Relaxed structures from a DFT study of Sc (P63/mmc)

They can include metastable forms and reference structures, such as a clean host or a free molecule. Learned potentials proposed many of the starting structures, and made any amorphous part.

A crystal (Sc2), relaxed in rev-vdW-DF2:
{"group": "P6_3/mmc", "cell": {"a": 3.292, "c": 5.101}, "sites": [["Sc", "2c", "1/3", "2/3", 0.25]]}

A crystal (Sc2), relaxed in r2SCAN+rVV10:
{"group": "P6_3/mmc", "cell": {"a": 3.32, "c": 5.17}, "sites": [["Sc", "2c", "1/3", "2/3", 0.25]]}

A crystal (Sc2), relaxed in optB88-vdW:
{"group": "P6_3/mmc", "cell": {"a": 3.294, "c": 5.096}, "sites": [["Sc", "2c", "1/3", "2/3", 0.25]]}

A crystal (Sc2), relaxed in RPBE:
{"group": "P6_3/mmc", "cell": {"a": 3.359, "c": 5.24}, "sites": [["Sc", "2c", "1/3", "2/3", 0.25]]}
